Relaxed surfaces of MgTiB2O6 (R-3)

Miller indices refer to the conventional cell with roughly a = 4.6 Å, c = 14.5 Å. A slab's termination, or an adsorbate's site, needn't be the most stable one. Unless it was free, the lattice is the bulk crystal's, which may come from another functional.

A (01-12) slab (6 B, 3 Mg, 18 O and 3 Ti atoms), relaxed in r2SCAN:
30
Lattice="4.6494 0 0 0 5.5543 0 0 0 27.3726" pbc="T T F"
O 1.149 4.483 8.654
B 4.481 4.463 8.992
O 3.665 0.025 9.18
O 3.838 3.3 9.36
Ti 2.33 4.421 10.075
Mg 4.596 1.622 10.229
O 1.698 2.65 10.791
O 0.856 5.419 11.002
O 3.313 4.869 11.82
B 2.31 2.131 11.919
B 0.031 4.834 11.938
O 3.684 2.107 11.996
O 1.569 1.595 12.947
O 0.634 4.209 13.009
Ti 0 2.494 13.686
Mg 2.325 5.271 13.686
O 4.016 0.778 14.364
O 3.08 3.392 14.426
B 4.618 0.153 15.435
O 0.965 2.88 15.376
B 2.339 2.857 15.453
O 1.336 0.118 15.553
O 3.793 5.123 16.371
O 2.951 2.337 16.581
Mg 0.054 3.366 17.144
Ti 2.32 0.566 17.298
O 0.812 1.687 18.013
O 0.985 4.962 18.192
B 0.169 0.524 18.38
O 3.5 0.504 18.719

A (10-14) slab (8 B, 4 Mg, 24 O and 4 Ti atoms), relaxed in r2SCAN:
40
Lattice="4.6494 0 0 0 7.2434 0 0 0 24.5303" pbc="T T F"
O 4.009 6.377 7.398
O 0.89 2.849 7.491
B 4.624 0.094 8.047
O 1.394 0.222 8.09
O 3.327 3.599 8.075
B 0.045 3.672 8.174
Mg 2.431 5.58 8.24
Ti 2.252 1.923 8.378
O 3.914 1.035 8.853
O 0.638 4.584 9.07
O 1.682 2.199 10.126
O 3.083 5.81 10.207
Mg 4.605 1.23 10.885
B 2.34 3.136 10.931
O 3.705 3.159 10.915
Ti 0.027 4.894 10.863
O 0.955 6.621 10.888
B 2.33 6.668 10.98
O 1.593 3.988 11.686
O 2.945 0.342 11.786
O 4.029 5.192 12.745
O 0.732 1.546 12.844
O 3.269 2.374 13.615
B 4.634 2.398 13.599
Mg 2.369 4.303 13.645
B 4.644 6.109 13.55
O 1.37 6.157 13.642
Ti 2.298 0.64 13.668
O 3.891 6.967 14.323
O 0.642 3.335 14.405
O 1.687 0.95 15.461
O 3.06 4.498 15.678
Ti 0.072 3.611 16.152
Mg 4.543 7.197 16.29
B 2.279 1.862 16.357
O 0.931 5.311 16.44
O 3.647 1.935 16.455
B 2.35 5.44 16.484
O 1.435 2.684 17.039
O 2.965 6.4 17.132

A (10-17) slab (24 B, 12 Mg, 72 O and 12 Ti atoms), relaxed in r2SCAN:
120
Lattice="9.2987 0 0 -2.3247 10.5789 0 0 0 25.851" pbc="T T F"
O 5.555 0.535 7.385
O 0.954 0.572 7.363
O 3.333 1.32 7.62
O 8.009 1.229 7.728
B 0.028 1.479 7.802
B 4.696 1.476 7.809
Mg 2.379 2.968 7.891
O 1.638 7.578 8.204
O 6.281 7.569 8.198
O 0.526 2.678 8.345
O 5.074 2.64 8.46
Ti -0.092 10.401 8.498
Ti 4.599 10.493 8.479
B 2.291 8.643 8.62
O -0.961 8.738 8.646
O 3.695 8.758 8.638
B 6.905 8.628 8.654
O 3.102 4.293 9.081
O 7.772 4.285 9.225
O 1.582 9.758 9.185
Mg 0.09 7.059 9.3
Mg 4.719 7.091 9.291
O 6.243 9.718 9.253
O 0.96 5.165 9.617
O 5.608 5.195 9.634
B 2.328 5.272 9.672
B 6.98 5.294 9.689
O 1.672 0.663 10.058
O 6.327 0.674 10.079
Ti -0.09 3.537 10.072
Ti 4.741 3.509 10.055
O 2.964 6.319 10.295
O 7.607 6.367 10.292
B 2.324 1.792 10.608
O 3.68 1.82 10.566
B 6.987 1.793 10.574
O 8.349 1.822 10.559
O 1.573 2.829 11.05
O 6.245 2.828 11.075
O 0.75 7.767 11.11
O 5.39 7.766 11.124
Mg 6.931 10.533 11.083
Mg 2.284 10.554 11.076
O -1.375 8.737 11.566
O 3.266 8.741 11.557
B -0.004 8.795 11.625
B 4.638 8.8 11.626
O 4.025 4.242 11.806
O -0.63 4.254 11.837
Ti 2.347 7.045 12.001
Ti 6.985 7.048 12.002
O 0.62 9.904 12.144
O 5.261 9.904 12.154
B -0.003 5.332 12.415
B 4.646 5.314 12.392
O 1.374 5.399 12.448
O 6.026 5.392 12.44
O 0.747 0.803 12.877
O 5.398 0.819 12.892
Mg 2.328 3.572 12.88
Mg 6.971 3.58 12.971
O -0.747 6.349 12.974
O 3.901 6.332 12.959
B 0.003 1.82 13.436
O 3.273 1.759 13.412
O 7.925 1.753 13.403
B 4.653 1.838 13.459
O 1.713 7.827 13.697
O 6.354 7.827 13.707
Ti 2.313 0.104 13.849
Ti 6.952 0.107 13.85
O 0.63 2.898 14.014
O 5.274 2.91 14.045
B 2.336 8.931 14.225
B 6.978 8.935 14.226
O -0.949 8.994 14.285
O 3.708 8.989 14.294
O 1.584 9.965 14.727
O 6.224 9.963 14.741
O 3.054 4.323 14.776
O 7.726 4.323 14.801
Mg 0.043 7.198 14.768
Mg 4.69 7.177 14.775
B 6.975 5.36 15.243
O 0.95 5.33 15.292
O 5.619 5.332 15.285
B 2.312 5.359 15.277
O 1.691 0.785 15.559
O 6.335 0.833 15.556
Ti 0.09 3.615 15.779
Ti 4.557 3.643 15.796
O 2.971 6.478 15.772
O 7.627 6.489 15.793
B 2.319 1.858 16.162
B 6.97 1.88 16.179
O 3.691 1.956 16.217
O 8.339 1.987 16.234
Mg 4.58 0.061 16.56
Mg 9.209 0.093 16.551
O 1.527 2.866 16.626
O 0.731 8.013 16.598
O 5.392 7.973 16.666
O 6.196 2.859 16.77
O -1.363 8.993 17.205
O 3.279 8.973 17.213
B 0.069 9.103 17.197
B 4.683 9.087 17.231
O 4.224 4.512 17.391
Ti 2.375 7.238 17.372
Ti 7.067 7.33 17.353
O -0.526 4.473 17.506
O 5.336 10.153 17.647
O 0.693 10.162 17.653
Mg 6.92 4.184 17.96
B -0.028 5.673 18.049
B 4.603 5.676 18.042
O 1.29 5.923 18.123
O 5.965 5.832 18.231
O -0.954 6.58 18.488
O 3.744 6.617 18.466
